Relaxed surfaces of Ta3N2Au2 (P63/mmc)

Miller indices refer to the conventional cell with roughly a = 2.9 Å, c = 25.3 Å. A slab's termination, or an adsorbate's site, needn't be the most stable one. Unless it was free, the lattice is the bulk crystal's, which may come from another functional.

A (0001) slab (4 Au, 4 N and 6 Ta atoms), relaxed in RPBE:
14
Lattice="2.9827 0 0 -1.4914 2.5831 0 0 0 38.1508" pbc="T T F"
Au 1.491 0.861 7.435
Ta 0 0 9.717
N 1.491 0.861 11.193
Ta 0 0 12.629
N 1.491 0.861 14.069
Ta 0 0 15.538
Au 1.491 0.861 17.818
Au 0 1.722 20.333
Ta 0 0 22.613
N 0 1.722 24.082
Ta 0 0 25.521
N 0 1.722 26.958
Ta 0 0 28.434
Au 0 1.722 30.716

A (0001) slab with H added as an adsorbate (12 Au, 1 H, 12 N and 18 Ta atoms), relaxed in RPBE with the first 36 atoms held:
43
Lattice="0 5.1662 0 -4.4741 2.5831 0 0 0 38.1508" pbc="T T F"
Au -1.491 0.861 6.185
Au -2.983 3.444 6.185
Au 0 3.444 6.185
Ta 0 0 8.467
Ta -1.491 2.583 8.467
Ta -2.983 5.166 8.467
N -1.491 0.861 9.943
N -2.983 3.444 9.943
N 0 3.444 9.943
Ta 0 0 11.379
Ta -1.491 2.583 11.379
Ta -2.983 5.166 11.379
N -1.491 0.861 12.819
N -2.983 3.444 12.819
N 0 3.444 12.819
Ta 0 0 14.288
Ta -1.491 2.583 14.288
Ta -2.983 5.166 14.288
Au -1.491 0.861 16.568
Au -2.983 3.444 16.568
Au 0 3.444 16.568
Au -2.983 1.722 19.083
Au 0 1.722 19.083
Au -1.491 4.305 19.083
Ta 0 0 21.363
Ta -1.491 2.583 21.363
Ta -2.983 5.166 21.363
N -2.983 1.722 22.832
N 0 1.722 22.832
N -1.491 4.305 22.832
Ta 0 0 24.271
Ta -1.491 2.583 24.271
Ta -2.983 5.166 24.271
N -2.983 1.722 25.708
N 0 1.722 25.708
N -1.491 4.305 25.708
Ta 0 0.009 27.179
Ta -1.483 2.578 27.179
Ta -2.991 5.162 27.179
Au -2.983 1.722 29.416
Au -1.491 4.305 29.416
Au 0 1.722 29.566
H 0 1.722 31.206

A (0001) slab with H added as an adsorbate (12 Au, 1 H, 12 N and 18 Ta atoms), relaxed in RPBE with the first 36 atoms held:
43
Lattice="0 5.1662 0 -4.4741 2.5831 0 0 0 38.1508" pbc="T T F"
Au -1.491 0.861 6.185
Au -2.983 3.444 6.185
Au 0 3.444 6.185
Ta 0 0 8.467
Ta -1.491 2.583 8.467
Ta -2.983 5.166 8.467
N -1.491 0.861 9.943
N -2.983 3.444 9.943
N 0 3.444 9.943
Ta 0 0 11.379
Ta -1.491 2.583 11.379
Ta -2.983 5.166 11.379
N -1.491 0.861 12.819
N -2.983 3.444 12.819
N 0 3.444 12.819
Ta 0 0 14.288
Ta -1.491 2.583 14.288
Ta -2.983 5.166 14.288
Au -1.491 0.861 16.568
Au -2.983 3.444 16.568
Au 0 3.444 16.568
Au -2.983 1.722 19.083
Au 0 1.722 19.083
Au -1.491 4.305 19.083
Ta 0 0 21.363
Ta -1.491 2.583 21.363
Ta -2.983 5.166 21.363
N -2.983 1.722 22.832
N 0 1.722 22.832
N -1.491 4.305 22.832
Ta 0 0 24.271
Ta -1.491 2.583 24.271
Ta -2.983 5.166 24.271
N -2.983 1.722 25.708
N 0 1.722 25.708
N -1.491 4.305 25.708
Ta -0.003 0.002 27.18
Ta -1.486 2.593 27.18
Ta -2.989 5.157 27.18
Au -2.986 1.724 29.412
Au -0.014 1.672 29.497
Au -1.455 4.342 29.497
H -0.73 0.421 30.724
